Relaxed structures from a DFT study of Ir(PF3)2 adsorbed on Si-terminated IrSi(011) (axes b < a < c)

They can include metastable forms and reference structures, such as a clean host or a free molecule. Learned potentials proposed many of the starting structures, and made any amorphous part.

A slab (F6Ir49P2Si48), relaxed in rev-vdW-DF2 with the first 48 atoms held:
105
Lattice="13.176 0 0 -5.5698 11.9409 0 0 0 25" pbc="T T F"
Si 6.923 2.416 6
Si -0.296 2.818 6
Si 2.237 5.401 6
Si 8.194 5.803 6
Si -2.449 8.386 6
Si 3.507 8.788 6
Si 6.04 11.371 6
Si -1.179 11.774 6
Ir 0.398 0.6 6.788
Ir 4.62 2.107 6.788
Ir 8.888 3.585 6.788
Ir -0.066 5.092 6.788
Ir 4.201 6.571 6.788
Ir 8.423 8.078 6.788
Ir -0.485 9.556 6.788
Ir 3.737 11.063 6.788
Ir 6.696 0.194 7.05
Ir 10.963 1.672 7.05
Ir 2.009 3.179 7.05
Ir 6.277 4.657 7.05
Ir -2.677 6.164 7.05
Ir 1.59 7.643 7.05
Ir 5.812 9.15 7.05
Ir -3.096 10.628 7.05
Si 2.703 0.961 7.837
Si 8.66 1.364 7.837
Si 11.193 3.947 7.837
Si 3.973 4.349 7.837
Si 6.506 6.932 7.837
Si -0.713 7.334 7.837
Si 1.82 9.917 7.837
Si 7.777 10.319 7.837
Si 12.434 0.724 8.916
Si 5.215 1.126 8.916
Si 7.747 3.709 8.916
Si 0.528 4.111 8.916
Si 3.061 6.694 8.916
Si 9.018 7.096 8.916
Si -1.625 9.68 8.916
Si 4.331 10.082 8.916
Ir 10.131 0.415 9.704
Ir 1.222 1.894 9.704
Ir 5.444 3.401 9.704
Ir 9.712 4.879 9.704
Ir 0.758 6.386 9.704
Ir 5.025 7.864 9.704
Ir -3.929 9.371 9.704
Ir 0.339 10.849 9.704
Ir 7.523 1.503 9.913
Ir -1.379 2.969 9.909
Ir 2.84 4.488 9.914
Ir 7.122 5.967 9.93
Ir -1.851 7.477 9.906
Ir 2.425 8.941 9.911
Ir 6.639 10.468 9.909
Ir -2.262 11.927 9.909
Si 3.51 2.267 10.74
Si 9.509 2.64 10.742
Si -1.172 5.25 10.724
Si 4.819 5.633 10.742
Si 7.318 8.262 10.7
Si 0.124 8.622 10.735
Si 2.628 11.225 10.729
Si -4.543 11.595 10.737
Si 0.092 2.125 11.875
Si 6.126 2.462 11.884
Si 8.569 5.065 11.867
Si 1.427 5.455 11.879
Si 3.907 8.058 11.898
Si -3.288 8.459 11.896
Si -0.785 11.077 11.876
Si 5.246 11.424 11.853
Ir -2.555 6.23 12.535
Ir 5.943 9.189 12.483
Ir 6.836 0.254 12.581
Ir 10.972 1.821 12.592
Ir 2.145 3.24 12.583
Ir 6.257 4.793 12.565
Ir 1.582 7.8 12.568
Ir -3.087 10.787 12.598
Ir 7.953 7.25 12.716
Ir 4.18 1.318 12.799
Ir 8.364 2.847 12.8
Ir -0.511 4.315 12.791
Ir 3.657 5.83 12.783
Ir -1.028 8.831 12.793
Ir 3.302 10.273 12.773
Ir 7.477 11.801 12.77
Si 9.095 0.605 13.409
Si 1.839 1.028 13.41
Si 4.398 3.595 13.42
Si 10.336 4.02 13.413
Si -0.305 6.596 13.4
Si 0.96 9.985 13.41
Si 5.608 6.92 13.6
Si 8.262 9.617 13.576
Ir 6.825 8.384 14.97
F 3.944 9.385 16.133
F 5.518 11.16 16.065
F 8.382 5.794 16.173
P 5.507 9.589 16.227
P 8.022 7.304 16.452
F 9.479 7.803 16.795
F 5.633 9.533 17.796
F 7.498 7.136 17.927

A slab (F6Ir49P2Si48), relaxed in rev-vdW-DF2 with the first 48 atoms held:
105
Lattice="13.176 0 0 -5.5698 11.9409 0 0 0 25" pbc="T T F"
Si 6.923 2.416 6
Si -0.296 2.818 6
Si 2.237 5.401 6
Si 8.194 5.803 6
Si -2.449 8.386 6
Si 3.507 8.788 6
Si 6.04 11.371 6
Si -1.179 11.774 6
Ir 0.398 0.6 6.788
Ir 4.62 2.107 6.788
Ir 8.888 3.585 6.788
Ir -0.066 5.092 6.788
Ir 4.201 6.571 6.788
Ir 8.423 8.078 6.788
Ir -0.485 9.556 6.788
Ir 3.737 11.063 6.788
Ir 6.696 0.194 7.05
Ir 10.963 1.672 7.05
Ir 2.009 3.179 7.05
Ir 6.277 4.657 7.05
Ir -2.677 6.164 7.05
Ir 1.59 7.643 7.05
Ir 5.812 9.15 7.05
Ir -3.096 10.628 7.05
Si 2.703 0.961 7.837
Si 8.66 1.364 7.837
Si 11.193 3.947 7.837
Si 3.973 4.349 7.837
Si 6.506 6.932 7.837
Si -0.713 7.334 7.837
Si 1.82 9.917 7.837
Si 7.777 10.319 7.837
Si 12.434 0.724 8.916
Si 5.215 1.126 8.916
Si 7.747 3.709 8.916
Si 0.528 4.111 8.916
Si 3.061 6.694 8.916
Si 9.018 7.096 8.916
Si -1.625 9.68 8.916
Si 4.331 10.082 8.916
Ir 10.131 0.415 9.704
Ir 1.222 1.894 9.704
Ir 5.444 3.401 9.704
Ir 9.712 4.879 9.704
Ir 0.758 6.386 9.704
Ir 5.025 7.864 9.704
Ir -3.929 9.371 9.704
Ir 0.339 10.849 9.704
Ir 7.523 1.504 9.915
Ir 2.833 4.475 9.92
Ir 7.108 5.958 9.908
Ir -1.846 7.482 9.911
Ir 2.431 8.959 9.933
Ir 6.639 10.456 9.913
Ir -2.259 11.932 9.909
Ir -1.354 3.021 9.961
Si 9.508 2.655 10.737
Si 7.318 8.236 10.74
Si 0.13 8.631 10.749
Si 2.622 11.242 10.745
Si -4.551 11.602 10.739
Si 3.516 2.264 10.764
Si -1.187 5.299 10.752
Si 4.803 5.638 10.766
Si 1.474 5.45 11.809
Si 0.139 2.104 11.869
Si 6.145 2.496 11.883
Si 8.602 5.12 11.882
Si 3.918 8.082 11.88
Si -3.237 8.459 11.875
Si -0.763 11.119 11.884
Si 5.26 11.445 11.877
Ir 6.857 0.282 12.61
Ir 10.979 1.835 12.578
Ir 6.291 4.843 12.581
Ir -2.505 6.238 12.604
Ir 1.603 7.773 12.556
Ir 5.97 9.23 12.581
Ir -3.07 10.805 12.579
Ir 2.155 3.255 12.695
Ir 4.21 1.358 12.832
Ir 8.379 2.88 12.794
Ir -0.457 4.256 12.759
Ir 8.011 7.309 12.802
Ir -1.012 8.861 12.799
Ir 3.32 10.285 12.776
Ir 7.497 11.825 12.801
Ir 3.71 5.856 12.926
Si 9.112 0.629 13.416
Si 1.872 1.027 13.446
Si 10.365 4.029 13.416
Si 5.691 7.032 13.44
Si 8.227 9.593 13.416
Si 0.987 9.986 13.401
Si 4.448 3.626 13.458
Si -0.414 6.714 13.603
Ir 1.368 5.481 14.465
F 3.143 8.064 15.639
F 0.208 2.664 15.772
P 2.553 6.632 15.91
P 0.411 4.214 15.97
F -1.055 4.549 16.446
F 3.832 5.981 16.568
F 1.806 6.994 17.255
F 1.087 4.149 17.393

A slab (F6Ir49P2Si48), relaxed in rev-vdW-DF2 with the first 48 atoms held:
105
Lattice="13.176 0 0 -5.5698 11.9409 0 0 0 25" pbc="T T F"
Si 6.923 2.416 6
Si -0.296 2.818 6
Si 2.237 5.401 6
Si 8.194 5.803 6
Si -2.449 8.386 6
Si 3.507 8.788 6
Si 6.04 11.371 6
Si -1.179 11.774 6
Ir 0.398 0.6 6.788
Ir 4.62 2.107 6.788
Ir 8.888 3.585 6.788
Ir -0.066 5.092 6.788
Ir 4.201 6.571 6.788
Ir 8.423 8.078 6.788
Ir -0.485 9.556 6.788
Ir 3.737 11.063 6.788
Ir 6.696 0.194 7.05
Ir 10.963 1.672 7.05
Ir 2.009 3.179 7.05
Ir 6.277 4.657 7.05
Ir -2.677 6.164 7.05
Ir 1.59 7.643 7.05
Ir 5.812 9.15 7.05
Ir -3.096 10.628 7.05
Si 2.703 0.961 7.837
Si 8.66 1.364 7.837
Si 11.193 3.947 7.837
Si 3.973 4.349 7.837
Si 6.506 6.932 7.837
Si -0.713 7.334 7.837
Si 1.82 9.917 7.837
Si 7.777 10.319 7.837
Si 12.434 0.724 8.916
Si 5.215 1.126 8.916
Si 7.747 3.709 8.916
Si 0.528 4.111 8.916
Si 3.061 6.694 8.916
Si 9.018 7.096 8.916
Si -1.625 9.68 8.916
Si 4.331 10.082 8.916
Ir 10.131 0.415 9.704
Ir 1.222 1.894 9.704
Ir 5.444 3.401 9.704
Ir 9.712 4.879 9.704
Ir 0.758 6.386 9.704
Ir 5.025 7.864 9.704
Ir -3.929 9.371 9.704
Ir 0.339 10.849 9.704
Ir 7.522 1.506 9.906
Ir -1.378 2.971 9.911
Ir 2.836 4.497 9.909
Ir 7.111 5.957 9.909
Ir -1.85 7.473 9.913
Ir 2.425 8.939 9.908
Ir 6.643 10.458 9.914
Ir -2.251 11.937 9.928
Si 3.516 2.29 10.701
Si 9.497 2.651 10.735
Si -1.175 5.254 10.728
Si 4.83 5.625 10.738
Si 7.313 8.237 10.74
Si 0.136 8.611 10.742
Si 2.631 11.221 10.723
Si -4.553 11.604 10.742
Si 0.103 2.088 11.898
Si 6.085 2.49 11.896
Si 8.588 5.107 11.875
Si 1.444 5.453 11.853
Si 3.895 8.094 11.875
Si -3.246 8.434 11.884
Si -0.804 11.037 11.867
Si 5.231 11.425 11.879
Ir 6.818 0.261 12.533
Ir 2.139 3.218 12.48
Ir 10.955 1.83 12.568
Ir 6.286 4.817 12.599
Ir -2.537 6.225 12.58
Ir 1.599 7.792 12.592
Ir 5.947 9.211 12.582
Ir -3.115 10.765 12.567
Ir 4.15 1.283 12.72
Ir 8.346 2.861 12.793
Ir -0.501 4.303 12.772
Ir 3.674 5.83 12.772
Ir 7.983 7.289 12.799
Ir -1.009 8.818 12.8
Ir 3.292 10.285 12.79
Ir 7.46 11.8 12.783
Si 9.068 0.625 13.4
Si 10.334 4.014 13.409
Si -0.278 6.576 13.407
Si 5.643 6.999 13.411
Si 8.201 9.566 13.419
Si 0.964 9.991 13.411
Si 1.804 0.949 13.602
Si 4.461 3.644 13.581
Ir 3.009 2.422 14.972
F 0.12 3.426 16.114
F 1.694 5.202 16.051
F -0.778 11.902 16.137
P 1.682 3.631 16.213
P 4.162 1.36 16.499
F 5.455 2.021 17.115
F 1.802 3.577 17.783
F 3.469 0.949 17.853

A slab (F6Ir49P2Si48), relaxed in rev-vdW-DF2 with the first 48 atoms held:
105
Lattice="13.176 0 0 -5.5698 11.9409 0 0 0 25" pbc="T T F"
Si 6.923 2.416 6
Si -0.296 2.818 6
Si 2.237 5.401 6
Si 8.194 5.803 6
Si -2.449 8.386 6
Si 3.507 8.788 6
Si 6.04 11.371 6
Si -1.179 11.774 6
Ir 0.398 0.6 6.788
Ir 4.62 2.107 6.788
Ir 8.888 3.585 6.788
Ir -0.066 5.092 6.788
Ir 4.201 6.571 6.788
Ir 8.423 8.078 6.788
Ir -0.485 9.556 6.788
Ir 3.737 11.063 6.788
Ir 6.696 0.194 7.05
Ir 10.963 1.672 7.05
Ir 2.009 3.179 7.05
Ir 6.277 4.657 7.05
Ir -2.677 6.164 7.05
Ir 1.59 7.643 7.05
Ir 5.812 9.15 7.05
Ir -3.096 10.628 7.05
Si 2.703 0.961 7.837
Si 8.66 1.364 7.837
Si 11.193 3.947 7.837
Si 3.973 4.349 7.837
Si 6.506 6.932 7.837
Si -0.713 7.334 7.837
Si 1.82 9.917 7.837
Si 7.777 10.319 7.837
Si 12.434 0.724 8.916
Si 5.215 1.126 8.916
Si 7.747 3.709 8.916
Si 0.528 4.111 8.916
Si 3.061 6.694 8.916
Si 9.018 7.096 8.916
Si -1.625 9.68 8.916
Si 4.331 10.082 8.916
Ir 10.131 0.415 9.704
Ir 1.222 1.894 9.704
Ir 5.444 3.401 9.704
Ir 9.712 4.879 9.704
Ir 0.758 6.386 9.704
Ir 5.025 7.864 9.704
Ir -3.929 9.371 9.704
Ir 0.339 10.849 9.704
Ir 7.523 1.506 9.915
Ir -1.355 3.016 9.947
Ir 2.828 4.471 9.921
Ir 7.108 5.959 9.908
Ir -1.844 7.481 9.912
Ir 2.429 8.959 9.944
Ir 6.64 10.458 9.912
Ir -2.258 11.937 9.912
Si 9.51 2.657 10.737
Si 7.319 8.238 10.741
Si 2.623 11.245 10.747
Si -4.55 11.607 10.741
Si 3.506 2.272 10.775
Si -1.176 5.291 10.757
Si 4.801 5.637 10.766
Si 0.136 8.623 10.762
Si 1.487 5.468 11.812
Si 0.161 2.135 11.875
Si 6.15 2.506 11.884
Si 8.605 5.127 11.881
Si 3.925 8.097 11.882
Si -3.228 8.475 11.873
Si -0.755 11.129 11.885
Si 5.268 11.459 11.877
Ir 6.86 0.292 12.613
Ir 10.995 1.853 12.57
Ir 6.306 4.848 12.587
Ir -2.515 6.25 12.595
Ir 1.626 7.776 12.604
Ir 5.98 9.248 12.579
Ir -3.06 10.818 12.584
Ir 2.162 3.286 12.746
Ir 4.214 1.373 12.84
Ir 8.387 2.885 12.798
Ir -0.452 4.291 12.778
Ir 8.02 7.324 12.805
Ir -1.002 8.866 12.81
Ir 3.327 10.299 12.781
Ir 7.507 11.843 12.803
Ir 3.739 5.877 12.916
Si 9.122 0.642 13.411
Si 10.369 4.04 13.413
Si 5.708 7.047 13.431
Si 8.234 9.609 13.416
Si 0.994 9.998 13.408
Si 1.878 1.044 13.455
Si 4.461 3.64 13.466
Si -0.446 6.711 13.624
Ir 1.399 5.583 14.474
F -0.123 2.914 15.725
F 3.51 7.907 15.678
P 2.225 7.022 15.898
P 0.896 4.084 15.991
F 1.278 8.182 16.396
F 2.054 3.232 16.638
F 0.256 4.607 17.334
F 2.624 6.458 17.319

A slab (F6Ir49P2Si48), relaxed in rev-vdW-DF2 with the first 48 atoms held:
105
Lattice="13.176 0 0 -5.5698 11.9409 0 0 0 25" pbc="T T F"
Si 6.923 2.416 6
Si -0.296 2.818 6
Si 2.237 5.401 6
Si 8.194 5.803 6
Si -2.449 8.386 6
Si 3.507 8.788 6
Si 6.04 11.371 6
Si -1.179 11.774 6
Ir 0.398 0.6 6.788
Ir 4.62 2.107 6.788
Ir 8.888 3.585 6.788
Ir -0.066 5.092 6.788
Ir 4.201 6.571 6.788
Ir 8.423 8.078 6.788
Ir -0.485 9.556 6.788
Ir 3.737 11.063 6.788
Ir 6.696 0.194 7.05
Ir 10.963 1.672 7.05
Ir 2.009 3.179 7.05
Ir 6.277 4.657 7.05
Ir -2.677 6.164 7.05
Ir 1.59 7.643 7.05
Ir 5.812 9.15 7.05
Ir -3.096 10.628 7.05
Si 2.703 0.961 7.837
Si 8.66 1.364 7.837
Si 11.193 3.947 7.837
Si 3.973 4.349 7.837
Si 6.506 6.932 7.837
Si -0.713 7.334 7.837
Si 1.82 9.917 7.837
Si 7.777 10.319 7.837
Si 12.434 0.724 8.916
Si 5.215 1.126 8.916
Si 7.747 3.709 8.916
Si 0.528 4.111 8.916
Si 3.061 6.694 8.916
Si 9.018 7.096 8.916
Si -1.625 9.68 8.916
Si 4.331 10.082 8.916
Ir 10.131 0.415 9.704
Ir 1.222 1.894 9.704
Ir 5.444 3.401 9.704
Ir 9.712 4.879 9.704
Ir 0.758 6.386 9.704
Ir 5.025 7.864 9.704
Ir -3.929 9.371 9.704
Ir 0.339 10.849 9.704
Ir 7.523 1.503 9.913
Ir -1.379 2.969 9.909
Ir 2.84 4.488 9.914
Ir 7.123 5.968 9.931
Ir -1.851 7.476 9.907
Ir 2.425 8.941 9.912
Ir 6.639 10.469 9.91
Ir -2.262 11.927 9.909
Si 3.51 2.267 10.74
Si 9.509 2.639 10.742
Si -1.172 5.25 10.725
Si 4.82 5.633 10.742
Si 7.317 8.263 10.699
Si 0.124 8.621 10.736
Si 2.628 11.224 10.729
Si -4.543 11.595 10.737
Si 0.092 2.124 11.874
Si 6.126 2.461 11.884
Si 8.569 5.062 11.867
Si 1.427 5.454 11.878
Si 3.906 8.057 11.898
Si -3.288 8.457 11.895
Si -0.785 11.076 11.875
Si 5.245 11.422 11.853
Ir -2.556 6.228 12.535
Ir 5.943 9.187 12.485
Ir 6.835 0.253 12.581
Ir 10.971 1.82 12.592
Ir 2.144 3.24 12.583
Ir 6.256 4.792 12.566
Ir 1.581 7.799 12.569
Ir -3.088 10.786 12.597
Ir 7.952 7.246 12.712
Ir 4.179 1.317 12.798
Ir 8.363 2.845 12.8
Ir -0.511 4.313 12.791
Ir 3.656 5.829 12.783
Ir -1.028 8.83 12.792
Ir 3.301 10.272 12.773
Ir 7.476 11.8 12.769
Si 9.094 0.604 13.409
Si 1.839 1.027 13.409
Si 4.397 3.594 13.419
Si 10.336 4.018 13.413
Si -0.306 6.595 13.4
Si 0.96 9.983 13.41
Si 5.607 6.92 13.599
Si 8.259 9.616 13.571
Ir 6.835 8.376 14.969
F 3.955 9.369 16.138
F 5.529 11.146 16.081
F 8.273 5.743 16.227
P 5.518 9.574 16.235
P 8.068 7.295 16.421
F 9.588 7.683 16.587
F 5.642 9.509 17.803
F 7.68 7.277 17.947
